Relaxed structures from a DFT study of N on O's site next to S on O's site in SiO2 (P3221)

They can include metastable forms, forms that only their symmetry keeps from distorting, and reference structures, such as a clean host or a free molecule. Many lattices were held, and may come from another functional. Learned potentials proposed many of the starting structures, and made any amorphous part.

A supercell with the defect (1 N, 46 O, 1 S and 24 Si atoms, net moment 1 μB), relaxed in r2SCAN:
72
Lattice="0 -8.5203 -5.416 0 8.5203 -5.416 9.8384 0 -5.416" pbc="T T T"
O 8.097 0.597 -13.786
O 8.752 3.098 -13.303
O 6.251 -1.167 -13.247
Si 7.174 -0.01 -12.61
Si 9.659 4.254 -12.638
Si 9.42 -4.37 -12.479
O 8.565 -3.07 -12.051
O 6.219 1.13 -11.99
O 8.703 5.382 -11.987
O 3.381 -0.546 -11.637
O 5.751 3.662 -11.486
O 8.122 -0.589 -11.434
Si 3.864 -1.891 -10.907
Si 8.656 -1.988 -10.834
Si 6.215 2.26 -10.836
Si 8.662 6.513 -10.834
O 5.33 -1.711 -10.262
O 7.723 -6.064 -10.222
O 2.76 2.448 -10.166
O 7.701 2.448 -10.241
O 2.847 -2.19 -9.696
O 7.726 -2.499 -9.612
O 0.312 1.594 -9.606
O 5.235 1.8 -9.636
O 7.681 6.034 -9.645
Si 1.371 -2.109 -9.07
Si 8.685 -6.574 -9.019
Si 6.239 -2.258 -9.039
Si 3.771 2.008 -8.991
Si 8.637 1.963 -9.02
Si 6.211 6.258 -9.019
S 1.201 -4.068 -8.361
O 5.675 -3.646 -8.443
O 8.149 0.543 -8.428
O 5.69 4.864 -8.402
O 3.266 0.632 -8.321
O 3.905 -5.459 -7.854
O 1.296 -1.036 -7.877
O 6.255 -1.171 -7.845
O 8.498 3.048 -7.812
O 3.818 3.133 -7.833
Si 4.799 -4.27 -7.235
Si 2.291 0.033 -7.181
Si 7.212 -0.025 -7.237
Si 4.78 4.265 -7.21
O 1.398 -7.387 -6.579
O 3.86 -3.135 -6.583
O 6.291 1.143 -6.621
O 1.356 1.157 -6.514
O 3.858 5.411 -6.549
O 8.144 -0.623 -6.06
O 5.744 3.65 -6.066
O 3.206 -0.652 -6.046
O 0.745 3.647 -6.047
N 0.55 -4.872 -5.788
Si 1.284 -6.329 -5.353
Si 3.76 -2.026 -5.413
Si 1.292 2.294 -5.369
Si 6.254 2.251 -5.447
O 0.309 -1.795 -4.835
O 5.217 -1.756 -4.772
O 2.787 2.56 -4.81
O 0.295 6.764 -4.799
O 2.763 -2.54 -4.251
O 5.242 1.75 -4.292
O 0.3 1.795 -4.182
Si 3.785 2.013 -3.66
Si 1.293 -2.277 -3.638
O 3.182 0.634 -3.099
O 0.765 -3.626 -2.941
O 1.369 -1.135 -2.487
Si 2.32 0.022 -1.884

A supercell with the defect (1 N, 46 O, 1 S and 24 Si atoms, net moment 1 μB), relaxed in HSE06:
72
Lattice="0 -8.5203 -5.416 0 8.5203 -5.416 9.8384 0 -5.416" pbc="T T T"
O 8.091 0.61 -13.775
O 6.261 -1.164 -13.252
O 8.76 3.105 -13.311
Si 7.176 -0.01 -12.607
Si 9.664 4.254 -12.64
Si 9.437 -4.362 -12.494
O 8.59 -3.065 -12.056
O 6.219 1.116 -11.976
O 8.711 5.371 -11.976
O 3.389 -0.558 -11.652
O 5.761 3.649 -11.498
O 8.127 -0.595 -11.44
Si 3.859 -1.895 -10.905
Si 8.657 -1.989 -10.839
Si 6.209 2.253 -10.834
Si 8.656 6.503 -10.831
O 5.316 -1.709 -10.25
O 7.709 -6.06 -10.21
O 2.74 2.446 -10.152
O 7.686 2.441 -10.229
O 2.83 -2.183 -9.709
O 7.661 6.029 -9.658
O 7.715 -2.505 -9.634
O 0.292 1.588 -9.616
O 5.216 1.807 -9.645
Si 1.364 -2.109 -9.066
Si 8.677 -6.569 -9.017
Si 6.24 -2.252 -9.043
Si 3.762 2.014 -8.988
Si 8.638 1.974 -9.019
Si 6.204 6.261 -9.017
S 1.225 -4.063 -8.353
O 5.682 -3.631 -8.434
O 8.17 0.558 -8.412
O 5.686 4.874 -8.393
O 3.267 0.644 -8.308
O 3.92 -5.45 -7.867
O 6.277 -1.159 -7.86
O 1.302 -1.03 -7.88
O 3.815 3.144 -7.841
O 8.508 3.067 -7.824
Si 4.81 -4.27 -7.236
Si 2.295 0.03 -7.178
Si 7.23 -0.025 -7.237
Si 4.779 4.264 -7.209
O 1.404 -7.402 -6.568
O 3.874 -3.147 -6.57
O 6.308 1.134 -6.613
O 1.366 1.146 -6.498
O 3.864 5.401 -6.534
O 3.211 -0.667 -6.057
O 8.153 -0.637 -6.067
O 0.755 3.639 -6.063
O 5.743 3.635 -6.078
N 0.546 -4.887 -5.794
Si 3.756 -2.033 -5.412
Si 6.251 2.244 -5.448
Si 1.293 2.295 -5.37
Si 1.275 -6.345 -5.348
O 0.299 -1.791 -4.825
O 5.2 -1.753 -4.756
O 2.782 2.565 -4.804
O 0.276 6.758 -4.779
O 2.748 -2.544 -4.263
O 5.23 1.744 -4.307
O 0.293 1.81 -4.19
Si 3.784 2.019 -3.663
Si 1.289 -2.272 -3.639
O 3.181 0.649 -3.092
O 0.76 -3.614 -2.939
O 1.38 -1.13 -2.495
Si 2.327 0.02 -1.885

A supercell with the defect (1 N, 46 O, 1 S and 24 Si atoms, net moment 1 μB), relaxed in PBEsol:
72
Lattice="0 -8.5203 -5.416 0 8.5203 -5.416 9.8384 0 -5.416" pbc="T T T"
O 8.106 0.577 -13.808
O 8.734 3.085 -13.283
O 6.236 -1.174 -13.238
Si 7.172 -0.006 -12.616
Si 9.651 4.255 -12.638
Si 9.409 -4.376 -12.466
O 8.553 -3.052 -12.077
O 6.207 1.148 -12.015
O 8.688 5.399 -12.007
O 3.368 -0.526 -11.609
O 5.736 3.684 -11.466
O 8.12 -0.569 -11.42
Si 3.868 -1.886 -10.902
Si 8.66 -1.982 -10.838
Si 6.214 2.267 -10.839
Si 8.668 6.517 -10.831
O 5.351 -1.699 -10.274
O 7.715 2.461 -10.259
O 7.739 -6.052 -10.236
O 2.786 2.462 -10.194
O 2.875 -2.214 -9.665
O 7.745 -2.516 -9.604
O 0.339 1.606 -9.6
O 5.254 1.784 -9.62
O 7.7 6.021 -9.629
Si 1.382 -2.129 -9.056
Si 8.697 -6.575 -9.024
Si 6.246 -2.269 -9.039
Si 3.772 2 -8.997
Si 8.633 1.959 -9.019
Si 6.215 6.251 -9.02
O 5.67 -3.669 -8.461
S 1.203 -4.111 -8.37
O 8.144 0.525 -8.441
O 5.685 4.845 -8.419
O 3.253 0.611 -8.344
O 3.877 -5.467 -7.837
O 6.249 -1.192 -7.823
O 1.283 -1.066 -7.844
O 8.472 3.042 -7.802
O 3.8 3.118 -7.818
Si 4.784 -4.267 -7.236
Si 2.282 0.034 -7.178
Si 7.209 -0.028 -7.232
Si 4.77 4.263 -7.211
O 1.375 -7.369 -6.599
O 3.834 -3.114 -6.61
O 6.273 1.147 -6.63
O 3.841 5.422 -6.563
O 1.333 1.171 -6.532
O 5.74 3.666 -6.051
O 3.208 -0.621 -6.023
O 8.153 -0.6 -6.039
O 0.739 3.673 -6.022
N 0.583 -4.824 -5.799
Si 1.29 -6.294 -5.369
Si 3.763 -2.015 -5.415
Si 1.29 2.3 -5.366
Si 6.256 2.255 -5.444
O 0.324 -1.78 -4.848
O 5.238 -1.751 -4.794
O 2.799 2.569 -4.821
O 0.318 6.752 -4.805
O 5.258 1.741 -4.272
O 2.782 -2.545 -4.236
O 0.311 1.786 -4.164
Si 3.785 2.003 -3.656
Si 1.296 -2.284 -3.639
O 3.179 0.609 -3.112
O 0.767 -3.651 -2.958
O 1.352 -1.151 -2.466
Si 2.306 0.023 -1.879

A supercell with the defect (1 N, 46 O, 1 S and 24 Si atoms, net moment 1 μB), relaxed in RPBE:
72
Lattice="0 -8.5203 -5.416 0 8.5203 -5.416 9.8384 0 -5.416" pbc="T T T"
O 8.111 0.559 -13.82
O 8.717 3.08 -13.268
O 6.223 -1.177 -13.232
Si 7.17 -0.005 -12.618
Si 9.648 4.254 -12.636
Si 9.408 -4.37 -12.471
O 8.543 -3.046 -12.079
O 6.202 1.161 -12.028
O 8.68 5.41 -12.019
O 3.361 -0.506 -11.586
O 5.745 3.705 -11.454
O 8.123 -0.554 -11.411
Si 3.866 -1.881 -10.897
Si 8.665 -1.975 -10.834
Si 6.224 2.277 -10.839
Si 8.671 6.526 -10.833
O 5.362 -1.698 -10.286
O 7.733 2.472 -10.268
O 7.743 -6.044 -10.242
O 2.801 2.472 -10.214
O 7.757 -2.522 -9.592
O 2.887 -2.219 -9.646
O 0.35 1.609 -9.588
O 5.27 1.78 -9.614
O 7.718 6.011 -9.617
Si 1.38 -2.124 -9.059
Si 8.696 -6.578 -9.021
Si 6.247 -2.276 -9.041
Si 3.776 1.998 -9.004
Si 8.641 1.951 -9.02
Si 6.221 6.245 -9.02
O 5.67 -3.687 -8.475
O 8.141 0.51 -8.45
S 1.19 -4.103 -8.38
O 3.256 0.596 -8.363
O 5.685 4.833 -8.422
O 3.876 -5.488 -7.818
O 6.23 -1.199 -7.816
O 1.266 -1.067 -7.835
O 8.47 3.032 -7.794
O 3.781 3.114 -7.815
Si 4.781 -4.27 -7.235
Si 2.281 0.036 -7.184
Si 7.195 -0.027 -7.233
Si 4.755 4.265 -7.209
O 1.352 -7.362 -6.611
O 3.822 -3.111 -6.619
O 1.328 1.184 -6.551
O 6.252 1.156 -6.644
O 3.815 5.431 -6.573
O 3.214 -0.606 -6.019
O 8.142 -0.584 -6.027
O 0.743 3.687 -6.012
O 5.723 3.677 -6.033
N 0.582 -4.81 -5.789
Si 1.292 -6.289 -5.37
Si 3.769 -2.01 -5.417
Si 1.297 2.302 -5.368
Si 6.251 2.257 -5.442
O 0.338 -1.769 -4.852
O 5.255 -1.745 -4.807
O 2.816 2.567 -4.827
O 0.333 6.776 -4.825
O 5.271 1.717 -4.258
O 2.797 -2.549 -4.226
O 0.324 1.763 -4.163
Si 3.79 1.988 -3.65
Si 1.301 -2.29 -3.636
O 3.176 0.587 -3.117
O 0.771 -3.672 -2.969
O 1.337 -1.165 -2.446
Si 2.295 0.02 -1.872
